Relaxed structures from a DFT study of these cases:
- dichlorobis(cyclopentadienyl)hafnium adsorbed on bare Mo(110)
- the reaction HfCp2Cl2 → Hf(C5H5)2Cl* + Cl* (HfCp2Cl2 = dichlorobis(cyclopentadienyl)hafnium) on bare Mo(110)
- the reaction HfCp2Cl2 → C10H9Cl2Hf* + H* (by C-H scission; HfCp2Cl2 = dichlorobis(cyclopentadienyl)hafnium) on bare Mo(110)

They can include metastable forms and reference structures, such as a clean host or a free molecule. Learned potentials proposed many of the starting structures, and made any amorphous part.

A slab (C10Cl2H10HfMo64), relaxed in r2SCAN+rVV10 with the first 32 atoms held:
87
Lattice="10.8912 0 0 -3.6304 10.2683 0 0 0 27.5" pbc="T T F"
Mo 0.908 1.284 6
Mo 3.63 1.284 6
Mo 6.353 1.284 6
Mo 9.076 1.284 6
Mo 0 3.851 6
Mo 2.723 3.851 6
Mo 5.446 3.851 6
Mo 8.168 3.851 6
Mo -0.908 6.418 6
Mo 1.815 6.418 6
Mo 4.538 6.418 6
Mo 7.261 6.418 6
Mo -1.815 8.985 6
Mo 0.908 8.985 6
Mo 3.63 8.985 6
Mo 6.353 8.985 6
Mo 0 0 8.223
Mo 2.723 0 8.223
Mo 5.446 0 8.223
Mo 8.168 0 8.223
Mo -0.908 2.567 8.223
Mo 1.815 2.567 8.223
Mo 4.538 2.567 8.223
Mo 7.261 2.567 8.223
Mo -1.815 5.134 8.223
Mo 0.908 5.134 8.223
Mo 3.63 5.134 8.223
Mo 6.353 5.134 8.223
Mo -2.723 7.701 8.223
Mo 0 7.701 8.223
Mo 2.723 7.701 8.223
Mo 5.446 7.701 8.223
Mo 6.35 1.288 10.449
Mo 2.725 3.848 10.441
Mo -0.001 3.855 10.45
Mo -0.912 6.413 10.45
Mo 3.63 8.985 10.444
Mo 6.355 8.982 10.448
Mo 0.902 1.281 10.456
Mo 3.635 1.279 10.451
Mo 9.081 1.286 10.454
Mo 5.446 3.849 10.46
Mo 8.165 3.856 10.455
Mo 1.81 6.422 10.458
Mo 4.543 6.413 10.46
Mo 7.263 6.424 10.453
Mo -1.811 8.981 10.456
Mo 0.908 8.986 10.459
Mo 2.681 0.028 12.587
Mo 5.429 0.011 12.595
Mo 8.171 0.022 12.551
Mo 7.302 2.54 12.586
Mo 1.811 2.553 12.555
Mo 4.554 2.553 12.591
Mo 9.969 2.572 12.595
Mo 0.916 5.121 12.606
Mo 6.382 5.093 12.61
Mo 9.064 5.128 12.584
Mo 3.579 5.187 12.633
Mo 2.771 7.645 12.631
Mo -2.707 7.708 12.579
Mo -0.026 7.739 12.61
Mo 5.434 7.724 12.629
Mo -3.615 10.267 12.591
Cl 4.826 4.483 14.693
H 6.042 8.124 14.718
Cl 1.541 8.358 14.697
H 0.313 4.938 14.869
H 2.37 3.319 15.485
C 5.337 7.866 15.525
H 3.935 9.589 15.525
Hf 3.218 6.437 15.591
C 1.042 5.086 15.671
C 2.065 4.193 16.044
C 4.317 8.708 16.022
H 6.301 6.062 16.405
C 5.554 6.836 16.481
C 0.958 6.097 16.667
H 0.244 6.905 16.682
C 2.639 4.656 17.247
C 3.874 8.186 17.253
C 4.657 7.036 17.546
C 1.931 5.821 17.645
H 3.454 4.187 17.778
H 3.094 8.605 17.871
H 4.586 6.426 18.432
H 2.103 6.394 18.542

A slab (C10Cl2H10HfMo64), relaxed in r2SCAN+rVV10 with the first 32 atoms held:
87
Lattice="10.8912 0 0 -3.6304 10.2683 0 0 0 27.5" pbc="T T F"
Mo 0.908 1.284 6
Mo 3.63 1.284 6
Mo 6.353 1.284 6
Mo 9.076 1.284 6
Mo 0 3.851 6
Mo 2.723 3.851 6
Mo 5.446 3.851 6
Mo 8.168 3.851 6
Mo -0.908 6.418 6
Mo 1.815 6.418 6
Mo 4.538 6.418 6
Mo 7.261 6.418 6
Mo -1.815 8.985 6
Mo 0.908 8.985 6
Mo 3.63 8.985 6
Mo 6.353 8.985 6
Mo 0 0 8.223
Mo 2.723 0 8.223
Mo 5.446 0 8.223
Mo 8.168 0 8.223
Mo -0.908 2.567 8.223
Mo 1.815 2.567 8.223
Mo 4.538 2.567 8.223
Mo 7.261 2.567 8.223
Mo -1.815 5.134 8.223
Mo 0.908 5.134 8.223
Mo 3.63 5.134 8.223
Mo 6.353 5.134 8.223
Mo -2.723 7.701 8.223
Mo 0 7.701 8.223
Mo 2.723 7.701 8.223
Mo 5.446 7.701 8.223
Mo 9.061 1.262 10.431
Mo 0.004 3.855 10.437
Mo 5.45 3.853 10.439
Mo 1.828 6.433 10.448
Mo -1.823 8.973 10.437
Mo 0.898 8.987 10.448
Mo 3.618 9.003 10.426
Mo 0.904 1.267 10.458
Mo 3.615 1.294 10.451
Mo 6.344 1.298 10.452
Mo 2.727 3.866 10.47
Mo 8.175 3.854 10.455
Mo -0.896 6.401 10.475
Mo 4.537 6.432 10.467
Mo 7.278 6.405 10.454
Mo 6.348 8.986 10.467
Mo 2.727 0.011 12.615
Mo 8.139 0.02 12.579
Mo 9.931 2.532 12.559
Mo 4.524 2.562 12.639
Mo 7.176 2.616 12.582
Mo 3.702 5.15 12.586
Mo 6.359 5.14 12.571
Mo -0.071 7.744 12.577
Mo 2.68 7.735 12.584
Mo 5.476 7.693 12.56
Mo 8.163 7.691 12.574
Mo 7.268 10.227 12.604
Mo 1.826 10.261 12.572
Mo 1.83 2.588 12.722
Mo 0.895 5.12 12.702
Mo -1.71 5.057 12.797
Cl 2.417 6.187 14.503
H 3.042 0.249 14.566
Cl 9.568 1.025 14.612
C 2.373 1.176 14.646
C 3.076 2.469 14.628
H 4.213 2.404 14.669
H 8.365 5.657 14.692
Hf -0.073 3.465 15.023
C 9.033 5.088 15.389
C 2.456 3.266 15.698
C 1.497 1.176 15.796
H -0.211 6.543 15.767
H 7.8 3.291 15.853
H 0.923 0.326 16.132
C 8.637 3.926 16.111
H 2.863 4.197 16.062
C -0.725 5.639 16.059
C 1.636 2.395 16.466
C -0.396 4.792 17.133
C 9.549 3.727 17.168
H 1.214 2.623 17.435
H 0.432 4.931 17.813
H 9.523 2.917 17.882

A slab (C10Cl2H10HfMo64), relaxed in r2SCAN+rVV10 with the first 32 atoms held:
87
Lattice="10.8912 0 0 -3.6304 10.2683 0 0 0 27.5" pbc="T T F"
Mo 0.908 1.284 6
Mo 3.63 1.284 6
Mo 6.353 1.284 6
Mo 9.076 1.284 6
Mo 0 3.851 6
Mo 2.723 3.851 6
Mo 5.446 3.851 6
Mo 8.168 3.851 6
Mo -0.908 6.418 6
Mo 1.815 6.418 6
Mo 4.538 6.418 6
Mo 7.261 6.418 6
Mo -1.815 8.985 6
Mo 0.908 8.985 6
Mo 3.63 8.985 6
Mo 6.353 8.985 6
Mo 0 0 8.223
Mo 2.723 0 8.223
Mo 5.446 0 8.223
Mo 8.168 0 8.223
Mo -0.908 2.567 8.223
Mo 1.815 2.567 8.223
Mo 4.538 2.567 8.223
Mo 7.261 2.567 8.223
Mo -1.815 5.134 8.223
Mo 0.908 5.134 8.223
Mo 3.63 5.134 8.223
Mo 6.353 5.134 8.223
Mo -2.723 7.701 8.223
Mo 0 7.701 8.223
Mo 2.723 7.701 8.223
Mo 5.446 7.701 8.223
Mo 9.09 1.302 10.437
Mo 5.446 3.847 10.432
Mo 7.247 6.422 10.448
Mo -1.817 8.984 10.443
Mo 0.915 8.98 10.449
Mo 0.909 1.284 10.452
Mo 3.647 1.274 10.456
Mo 6.361 1.277 10.462
Mo 2.725 3.847 10.455
Mo 8.168 3.845 10.456
Mo 0.014 3.858 10.454
Mo -0.91 6.418 10.453
Mo 1.808 6.415 10.457
Mo 4.536 6.424 10.462
Mo 3.626 8.978 10.468
Mo 6.353 8.989 10.452
Mo 8.218 0.021 12.611
Mo -0.868 2.535 12.597
Mo 1.798 2.549 12.594
Mo 4.535 2.571 12.572
Mo 7.178 2.626 12.604
Mo 0.894 5.128 12.582
Mo 3.641 5.086 12.555
Mo 6.379 5.115 12.582
Mo 9.062 5.153 12.58
Mo 0.003 7.675 12.582
Mo 2.67 7.72 12.633
Mo 8.164 7.694 12.582
Mo -3.58 10.214 12.594
Mo -0.919 10.255 12.562
Mo 5.453 7.684 12.657
Mo 1.857 10.225 12.713
H 4.556 0.216 14.486
Cl 8.455 1.809 14.583
Cl 3.928 7.221 14.786
H 0.002 0.228 15.297
C 1.725 10.255 15.259
H 6.824 7.857 15.387
Hf 4.145 9.66 15.596
H 1.346 8.103 15.692
H 5.989 2.052 15.802
C 1.725 9.056 16.032
C 6.645 9.972 16.019
C 5.9 1.014 16.088
C 6.432 8.588 16.082
C 9.562 0.308 17.091
C 5.587 8.318 17.189
C 6.276 0.445 17.313
H 9.543 1.363 17.322
C 2.32 9.327 17.274
H 5.239 7.344 17.498
C 5.317 9.544 17.833
H 6.725 0.974 18.138
H 2.487 8.61 18.065
H 4.726 9.668 18.726

A slab (C10Cl2H10HfMo64), relaxed in r2SCAN+rVV10 with the first 32 atoms held:
87
Lattice="10.8912 0 0 -3.6304 10.2683 0 0 0 27.5" pbc="T T F"
Mo 0.908 1.284 6
Mo 3.63 1.284 6
Mo 6.353 1.284 6
Mo 9.076 1.284 6
Mo 0 3.851 6
Mo 2.723 3.851 6
Mo 5.446 3.851 6
Mo 8.168 3.851 6
Mo -0.908 6.418 6
Mo 1.815 6.418 6
Mo 4.538 6.418 6
Mo 7.261 6.418 6
Mo -1.815 8.985 6
Mo 0.908 8.985 6
Mo 3.63 8.985 6
Mo 6.353 8.985 6
Mo 0 0 8.223
Mo 2.723 0 8.223
Mo 5.446 0 8.223
Mo 8.168 0 8.223
Mo -0.908 2.567 8.223
Mo 1.815 2.567 8.223
Mo 4.538 2.567 8.223
Mo 7.261 2.567 8.223
Mo -1.815 5.134 8.223
Mo 0.908 5.134 8.223
Mo 3.63 5.134 8.223
Mo 6.353 5.134 8.223
Mo -2.723 7.701 8.223
Mo 0 7.701 8.223
Mo 2.723 7.701 8.223
Mo 5.446 7.701 8.223
Mo 3.628 1.276 10.44
Mo 0.004 3.848 10.437
Mo 5.458 3.841 10.449
Mo 1.809 6.422 10.436
Mo 7.267 6.42 10.44
Mo 3.634 8.982 10.437
Mo 0.908 1.283 10.456
Mo 6.343 1.283 10.459
Mo 9.066 1.29 10.456
Mo 2.734 3.841 10.457
Mo 8.167 3.86 10.458
Mo -0.906 6.414 10.462
Mo 4.552 6.409 10.458
Mo -1.815 8.984 10.464
Mo 0.912 8.985 10.462
Mo 6.353 8.984 10.455
Mo -0.892 2.565 12.585
Mo 1.799 2.563 12.569
Mo -1.78 5.136 12.56
Mo 0.914 5.126 12.59
Mo 3.561 5.184 12.572
Mo -2.724 7.705 12.588
Mo 0 7.702 12.589
Mo 2.733 7.699 12.59
Mo 5.447 7.717 12.569
Mo 1.826 10.234 12.561
Mo -3.618 10.259 12.597
Mo -0.91 10.267 12.587
Mo 4.546 10.254 12.583
Mo 7.293 2.544 12.681
Mo 4.55 2.564 12.689
Mo 6.359 5.121 12.691
C 4.731 4.361 14.487
H 3.85 4.989 14.72
C 6.109 2.471 14.789
C 6.966 3.673 14.791
C 4.699 2.91 14.857
C 6.091 4.864 14.862
H 6.428 1.536 15.228
H 7.953 3.673 15.23
H 3.866 2.347 15.263
H 6.353 5.836 15.263
H 2.35 4.404 16.363
H 3.917 6.597 16.374
Hf 5.428 3.859 16.945
C 3.071 4.666 17.125
C 3.899 5.824 17.132
Cl 5.485 1.636 17.814
Cl 7.546 4.527 17.821
C 3.339 3.935 18.301
C 4.671 5.798 18.311
H 2.893 2.993 18.577
H 5.418 6.522 18.596
C 4.341 4.623 19.027
H 4.794 4.293 19.949

A slab (C10Cl2H10HfMo64), relaxed in r2SCAN+rVV10 with the first 32 atoms held:
87
Lattice="10.8912 0 0 -3.6304 10.2683 0 0 0 27.5" pbc="T T F"
Mo 0.908 1.284 6
Mo 3.63 1.284 6
Mo 6.353 1.284 6
Mo 9.076 1.284 6
Mo 0 3.851 6
Mo 2.723 3.851 6
Mo 5.446 3.851 6
Mo 8.168 3.851 6
Mo -0.908 6.418 6
Mo 1.815 6.418 6
Mo 4.538 6.418 6
Mo 7.261 6.418 6
Mo -1.815 8.985 6
Mo 0.908 8.985 6
Mo 3.63 8.985 6
Mo 6.353 8.985 6
Mo 0 0 8.223
Mo 2.723 0 8.223
Mo 5.446 0 8.223
Mo 8.168 0 8.223
Mo -0.908 2.567 8.223
Mo 1.815 2.567 8.223
Mo 4.538 2.567 8.223
Mo 7.261 2.567 8.223
Mo -1.815 5.134 8.223
Mo 0.908 5.134 8.223
Mo 3.63 5.134 8.223
Mo 6.353 5.134 8.223
Mo -2.723 7.701 8.223
Mo 0 7.701 8.223
Mo 2.723 7.701 8.223
Mo 5.446 7.701 8.223
Mo 9.074 1.284 10.445
Mo 0 3.852 10.437
Mo 8.158 3.854 10.446
Mo -0.907 6.415 10.436
Mo 1.826 6.414 10.446
Mo 0.91 8.984 10.445
Mo 0.902 1.283 10.462
Mo 3.632 1.279 10.466
Mo 6.35 1.29 10.451
Mo 2.721 3.85 10.454
Mo 5.432 3.845 10.465
Mo 4.551 6.423 10.465
Mo 7.263 6.419 10.453
Mo -1.81 8.985 10.462
Mo 3.634 8.978 10.451
Mo 6.352 8.99 10.466
Mo 5.439 0.003 12.592
Mo 10.878 0.014 12.584
Mo 4.59 2.516 12.634
Mo 1.779 2.57 12.571
Mo 7.268 2.57 12.577
Mo 9.977 2.574 12.588
Mo -1.771 5.105 12.566
Mo 3.609 5.108 12.64
Mo 0.864 5.163 12.566
Mo 6.375 5.161 12.64
Mo -2.686 7.697 12.571
Mo 0.007 7.694 12.589
Mo 2.715 7.698 12.577
Mo 5.394 7.752 12.634
Mo -0.894 10.253 12.585
Mo 4.545 10.266 12.592
Cl 3.425 3.469 14.724
Cl 6.563 6.8 14.723
H 7.758 3.661 15.047
H 2.219 6.566 15.065
H 5.743 2.022 15.694
H 4.223 8.231 15.672
C 7.124 3.737 15.923
Hf 4.998 5.131 15.907
C 2.861 6.506 15.937
C 6.079 2.866 16.28
C 3.902 7.39 16.271
C 7.245 4.724 16.939
H 2.047 4.721 17.001
C 2.763 5.528 16.964
H 7.969 5.524 16.959
C 5.528 3.316 17.503
C 4.473 6.958 17.492
C 6.28 4.444 17.926
C 3.737 5.828 17.936
H 4.709 2.856 18.036
H 5.294 7.431 18.01
H 6.14 5.001 18.838
H 3.894 5.283 18.852

A slab (C10Cl2H10HfMo64), relaxed in r2SCAN+rVV10 with the first 32 atoms held:
87
Lattice="10.8912 0 0 -3.6304 10.2683 0 0 0 27.5" pbc="T T F"
Mo 0.908 1.284 6
Mo 3.63 1.284 6
Mo 6.353 1.284 6
Mo 9.076 1.284 6
Mo 0 3.851 6
Mo 2.723 3.851 6
Mo 5.446 3.851 6
Mo 8.168 3.851 6
Mo -0.908 6.418 6
Mo 1.815 6.418 6
Mo 4.538 6.418 6
Mo 7.261 6.418 6
Mo -1.815 8.985 6
Mo 0.908 8.985 6
Mo 3.63 8.985 6
Mo 6.353 8.985 6
Mo 0 0 8.223
Mo 2.723 0 8.223
Mo 5.446 0 8.223
Mo 8.168 0 8.223
Mo -0.908 2.567 8.223
Mo 1.815 2.567 8.223
Mo 4.538 2.567 8.223
Mo 7.261 2.567 8.223
Mo -1.815 5.134 8.223
Mo 0.908 5.134 8.223
Mo 3.63 5.134 8.223
Mo 6.353 5.134 8.223
Mo -2.723 7.701 8.223
Mo 0 7.701 8.223
Mo 2.723 7.701 8.223
Mo 5.446 7.701 8.223
Mo 9.062 1.262 10.43
Mo 0.003 3.855 10.438
Mo 5.45 3.853 10.439
Mo 1.829 6.431 10.447
Mo -1.823 8.972 10.437
Mo 0.899 8.986 10.445
Mo 3.619 9.003 10.426
Mo 0.905 1.268 10.46
Mo 3.614 1.293 10.452
Mo 6.343 1.298 10.452
Mo 2.726 3.866 10.472
Mo 8.175 3.855 10.455
Mo -0.896 6.401 10.474
Mo 4.537 6.432 10.467
Mo 7.278 6.405 10.453
Mo 6.348 8.987 10.467
Mo 2.728 0.008 12.612
Mo 8.139 0.02 12.578
Mo 9.928 2.528 12.554
Mo 4.527 2.561 12.641
Mo 7.175 2.616 12.583
Mo 6.359 5.139 12.57
Mo 3.703 5.151 12.587
Mo -0.068 7.744 12.573
Mo 2.68 7.735 12.583
Mo 5.479 7.692 12.56
Mo 8.159 7.689 12.573
Mo 7.268 10.229 12.607
Mo 1.828 10.262 12.571
Mo 1.833 2.596 12.726
Mo 0.896 5.118 12.702
Mo -1.71 5.061 12.797
Cl 2.42 6.191 14.504
H 3.081 0.219 14.566
Cl 9.576 1.024 14.621
C 3.074 2.443 14.625
C 2.401 1.134 14.658
H 4.21 2.411 14.681
H 8.366 5.682 14.685
Hf -0.102 3.465 15.012
C 9.026 5.105 15.385
C 2.41 3.243 15.668
C 1.524 1.121 15.8
H 7.774 3.32 15.845
H -0.201 6.54 15.766
H 2.797 4.184 16.027
H 0.96 0.263 16.134
C 8.617 3.946 16.105
C -0.726 5.643 16.056
C 1.605 2.359 16.444
C -0.404 4.787 17.125
C 9.529 3.733 17.159
H 1.17 2.587 17.406
H 0.428 4.913 17.804
H 9.498 2.92 17.869

A slab (C10Cl2H10HfMo64), relaxed in r2SCAN+rVV10 with the first 32 atoms held:
87
Lattice="10.8912 0 0 -3.6304 10.2683 0 0 0 27.5" pbc="T T F"
Mo 0.908 1.284 6
Mo 3.63 1.284 6
Mo 6.353 1.284 6
Mo 9.076 1.284 6
Mo 0 3.851 6
Mo 2.723 3.851 6
Mo 5.446 3.851 6
Mo 8.168 3.851 6
Mo -0.908 6.418 6
Mo 1.815 6.418 6
Mo 4.538 6.418 6
Mo 7.261 6.418 6
Mo -1.815 8.985 6
Mo 0.908 8.985 6
Mo 3.63 8.985 6
Mo 6.353 8.985 6
Mo 0 0 8.223
Mo 2.723 0 8.223
Mo 5.446 0 8.223
Mo 8.168 0 8.223
Mo -0.908 2.567 8.223
Mo 1.815 2.567 8.223
Mo 4.538 2.567 8.223
Mo 7.261 2.567 8.223
Mo -1.815 5.134 8.223
Mo 0.908 5.134 8.223
Mo 3.63 5.134 8.223
Mo 6.353 5.134 8.223
Mo -2.723 7.701 8.223
Mo 0 7.701 8.223
Mo 2.723 7.701 8.223
Mo 5.446 7.701 8.223
Mo 3.615 1.295 10.444
Mo 6.35 1.289 10.439
Mo 9.065 1.259 10.429
Mo 0.003 3.857 10.44
Mo 5.438 3.852 10.442
Mo 0.905 8.985 10.443
Mo 3.625 9.003 10.432
Mo 0.897 1.282 10.464
Mo 8.182 3.844 10.452
Mo 2.708 3.87 10.474
Mo -0.89 6.402 10.472
Mo 1.829 6.432 10.456
Mo 4.533 6.423 10.462
Mo 7.28 6.403 10.452
Mo -1.822 8.986 10.452
Mo 6.355 8.984 10.461
Mo 8.144 0.013 12.554
Mo 9.951 2.538 12.586
Mo 4.553 2.563 12.559
Mo 7.188 2.605 12.566
Mo 3.692 5.117 12.624
Mo 6.333 5.147 12.563
Mo -0.068 7.74 12.58
Mo 2.683 7.732 12.579
Mo 5.473 7.689 12.571
Mo 8.152 7.703 12.577
Mo -3.602 10.233 12.634
Mo -0.904 10.244 12.554
Mo 1.801 10.265 12.581
Mo 1.793 2.58 12.708
Mo 0.897 5.11 12.735
Mo -1.741 5.059 12.755
H 2.819 1.846 14.348
H 8.265 5.642 14.481
Cl 2.395 6.234 14.522
Cl 9.531 1.11 14.647
C 2.115 2.229 15.157
C 8.921 5.049 15.202
Hf -0.057 3.408 15.256
H 7.637 3.274 15.588
H 0.993 0.378 15.664
H 3.051 4.189 15.653
H -0.418 6.559 15.742
C 2.381 3.397 15.937
C 8.433 3.926 15.922
C 1.317 1.365 15.954
C -0.945 5.651 15.995
C 1.69 3.276 17.147
C 9.172 3.801 17.112
C 1.005 2.029 17.151
C -0.801 4.888 17.167
H 9.035 3.043 17.868
H 0.396 1.638 17.953
H 1.708 3.993 17.952
H -0.132 5.109 17.982

A slab (C10Cl2H10HfMo64), relaxed in r2SCAN+rVV10 with the first 32 atoms held:
87
Lattice="10.8912 0 0 -3.6304 10.2683 0 0 0 27.5" pbc="T T F"
Mo 0.908 1.284 6
Mo 3.63 1.284 6
Mo 6.353 1.284 6
Mo 9.076 1.284 6
Mo 0 3.851 6
Mo 2.723 3.851 6
Mo 5.446 3.851 6
Mo 8.168 3.851 6
Mo -0.908 6.418 6
Mo 1.815 6.418 6
Mo 4.538 6.418 6
Mo 7.261 6.418 6
Mo -1.815 8.985 6
Mo 0.908 8.985 6
Mo 3.63 8.985 6
Mo 6.353 8.985 6
Mo 0 0 8.223
Mo 2.723 0 8.223
Mo 5.446 0 8.223
Mo 8.168 0 8.223
Mo -0.908 2.567 8.223
Mo 1.815 2.567 8.223
Mo 4.538 2.567 8.223
Mo 7.261 2.567 8.223
Mo -1.815 5.134 8.223
Mo 0.908 5.134 8.223
Mo 3.63 5.134 8.223
Mo 6.353 5.134 8.223
Mo -2.723 7.701 8.223
Mo 0 7.701 8.223
Mo 2.723 7.701 8.223
Mo 5.446 7.701 8.223
Mo 3.629 1.275 10.439
Mo 6.351 1.269 10.433
Mo 8.162 3.87 10.448
Mo 1.818 6.416 10.447
Mo 4.563 6.421 10.446
Mo 0.896 8.966 10.402
Mo 3.638 8.969 10.444
Mo 0.909 1.287 10.452
Mo 9.068 1.295 10.463
Mo 2.74 3.819 10.454
Mo 5.461 3.842 10.468
Mo 0.01 3.85 10.467
Mo -0.909 6.417 10.452
Mo 7.255 6.429 10.463
Mo -1.827 8.981 10.463
Mo 6.351 9.005 10.453
Mo 0.044 0.033 12.61
Mo 2.731 0.003 12.559
Mo -0.864 2.601 12.578
Mo 0.892 5.137 12.581
Mo -1.781 5.158 12.578
Mo 3.665 5.162 12.583
Mo -2.73 7.722 12.585
Mo 0.012 7.697 12.57
Mo 2.626 7.708 12.569
Mo 5.447 7.704 12.598
Mo 1.842 10.262 12.572
Mo 8.138 0 12.658
Mo 4.525 2.518 12.698
Mo 1.879 2.569 12.669
Mo 7.29 2.578 12.684
Mo 6.441 5.14 12.697
H 0.359 1.688 13.746
C 5.36 0.976 14.638
Cl 3.863 6.922 14.57
C 6.589 0.142 14.652
C 5.743 2.402 14.748
C 7.709 1.08 14.759
C 7.192 2.414 14.899
Hf 4.396 4.147 15.132
H 4.475 0.614 15.154
H 8.681 0.801 15.158
H 2.973 9.471 15.189
H 7.758 3.225 15.331
Cl 6.533 5.435 15.25
H 2.279 1.945 15.969
H 1.362 4.467 15.974
C 2.763 2.791 16.434
C 2.275 4.125 16.441
C 3.979 2.769 17.163
C 3.186 4.918 17.178
H 4.597 1.903 17.341
H 3.101 5.979 17.356
C 4.242 4.085 17.618
H 5.101 4.398 18.192

A slab (C10Cl2H10HfMo64), relaxed in r2SCAN+rVV10 with the first 32 atoms held:
87
Lattice="10.8912 0 0 -3.6304 10.2683 0 0 0 27.5" pbc="T T F"
Mo 0.908 1.284 6
Mo 3.63 1.284 6
Mo 6.353 1.284 6
Mo 9.076 1.284 6
Mo 0 3.851 6
Mo 2.723 3.851 6
Mo 5.446 3.851 6
Mo 8.168 3.851 6
Mo -0.908 6.418 6
Mo 1.815 6.418 6
Mo 4.538 6.418 6
Mo 7.261 6.418 6
Mo -1.815 8.985 6
Mo 0.908 8.985 6
Mo 3.63 8.985 6
Mo 6.353 8.985 6
Mo 0 0 8.223
Mo 2.723 0 8.223
Mo 5.446 0 8.223
Mo 8.168 0 8.223
Mo -0.908 2.567 8.223
Mo 1.815 2.567 8.223
Mo 4.538 2.567 8.223
Mo 7.261 2.567 8.223
Mo -1.815 5.134 8.223
Mo 0.908 5.134 8.223
Mo 3.63 5.134 8.223
Mo 6.353 5.134 8.223
Mo -2.723 7.701 8.223
Mo 0 7.701 8.223
Mo 2.723 7.701 8.223
Mo 5.446 7.701 8.223
Mo 0.914 1.254 10.443
Mo 6.365 1.292 10.435
Mo 9.091 1.281 10.442
Mo 0.003 3.845 10.446
Mo 5.453 3.854 10.436
Mo 8.178 3.869 10.403
Mo 3.645 1.274 10.472
Mo 2.756 3.846 10.455
Mo -0.902 6.417 10.453
Mo 1.821 6.409 10.468
Mo 4.533 6.417 10.454
Mo 7.26 6.428 10.466
Mo -1.82 8.986 10.459
Mo 0.887 8.984 10.453
Mo 3.614 8.99 10.456
Mo 6.327 8.98 10.456
Mo 10.885 0.01 12.592
Mo 1.801 2.517 12.588
Mo 7.275 2.558 12.567
Mo 9.942 2.647 12.57
Mo -1.784 5.109 12.562
Mo 0.914 5.135 12.586
Mo 3.627 5.088 12.643
Mo 6.344 5.142 12.594
Mo 2.729 7.637 12.564
Mo -0.02 7.655 12.585
Mo 5.397 7.687 12.597
Mo 8.169 7.683 12.599
Mo 8.152 0.026 12.666
Mo 4.579 2.597 12.696
Mo -0.889 10.177 12.694
Mo 1.816 10.238 12.685
H 6.703 6.799 13.708
C 7.5 1.454 14.64
Cl 0.202 1.743 14.576
C 6.296 2.332 14.624
C 5.084 1.487 14.746
C 6.991 0.083 14.758
C 5.562 0.122 14.902
Hf 2.986 2.159 15.132
H 8.38 1.759 15.193
H 6.338 3.282 15.152
H 3.95 9.536 15.169
H 1.357 9.585 15.335
Cl -1.14 9.983 15.251
H 4.264 4.948 15.909
H 1.58 4.86 15.966
C 2.246 4.147 16.431
C 3.666 4.191 16.396
C 4.153 3.08 17.131
C 1.864 3.016 17.192
H 5.189 2.83 17.293
H 0.851 2.704 17.395
C 3.038 2.353 17.618
H 3.079 1.446 18.203

A slab (C10Cl2H10HfMo64), relaxed in r2SCAN+rVV10 with the first 32 atoms held:
87
Lattice="10.8912 0 0 -3.6304 10.2683 0 0 0 27.5" pbc="T T F"
Mo 0.908 1.284 6
Mo 3.63 1.284 6
Mo 6.353 1.284 6
Mo 9.076 1.284 6
Mo 0 3.851 6
Mo 2.723 3.851 6
Mo 5.446 3.851 6
Mo 8.168 3.851 6
Mo -0.908 6.418 6
Mo 1.815 6.418 6
Mo 4.538 6.418 6
Mo 7.261 6.418 6
Mo -1.815 8.985 6
Mo 0.908 8.985 6
Mo 3.63 8.985 6
Mo 6.353 8.985 6
Mo 0 0 8.223
Mo 2.723 0 8.223
Mo 5.446 0 8.223
Mo 8.168 0 8.223
Mo -0.908 2.567 8.223
Mo 1.815 2.567 8.223
Mo 4.538 2.567 8.223
Mo 7.261 2.567 8.223
Mo -1.815 5.134 8.223
Mo 0.908 5.134 8.223
Mo 3.63 5.134 8.223
Mo 6.353 5.134 8.223
Mo -2.723 7.701 8.223
Mo 0 7.701 8.223
Mo 2.723 7.701 8.223
Mo 5.446 7.701 8.223
Mo 6.349 1.292 10.448
Mo 9.066 1.266 10.447
Mo -0.004 3.845 10.438
Mo 5.454 3.862 10.437
Mo 1.83 6.439 10.43
Mo -1.816 8.979 10.439
Mo 3.609 8.989 10.427
Mo 0.894 1.275 10.47
Mo 3.615 1.294 10.451
Mo 8.187 3.846 10.476
Mo 2.737 3.859 10.459
Mo -0.908 6.409 10.456
Mo 4.535 6.422 10.467
Mo 7.278 6.405 10.454
Mo 0.891 8.989 10.452
Mo 6.34 8.981 10.467
Mo 2.723 0.012 12.639
Mo 8.124 0.029 12.583
Mo 4.529 2.558 12.614
Mo 7.196 2.619 12.575
Mo 3.67 5.141 12.605
Mo 6.359 5.145 12.574
Mo 0.925 5.196 12.557
Mo 2.694 7.721 12.577
Mo 5.463 7.674 12.56
Mo 8.166 7.695 12.57
Mo -0.074 7.764 12.582
Mo 7.271 10.194 12.586
Mo 1.824 10.26 12.571
Mo 1.798 2.545 12.724
Mo -0.898 2.584 12.702
Mo -1.706 5.056 12.801
Cl 9.495 0.791 14.503
C 2.333 1.414 14.629
H 4.423 2.165 14.562
C 3.33 2.498 14.648
Cl 2.221 6.037 14.615
H 2.759 0.36 14.675
H 8.333 5.62 14.691
Hf 0.334 4.061 15.019
C -1.794 5.189 15.389
C 1.372 1.751 15.691
H 8.292 3.146 15.776
C 3.046 3.327 15.795
H -0.524 6.961 15.844
H 0.622 1.066 16.057
C 8.966 3.937 16.063
H 3.662 4.151 16.125
C -0.835 5.959 16.107
C 1.93 2.812 16.457
C -1.013 3.92 17.134
C -0.334 5.173 17.163
H 1.574 3.142 17.423
H -0.859 3.097 17.816
H 0.422 5.474 17.874
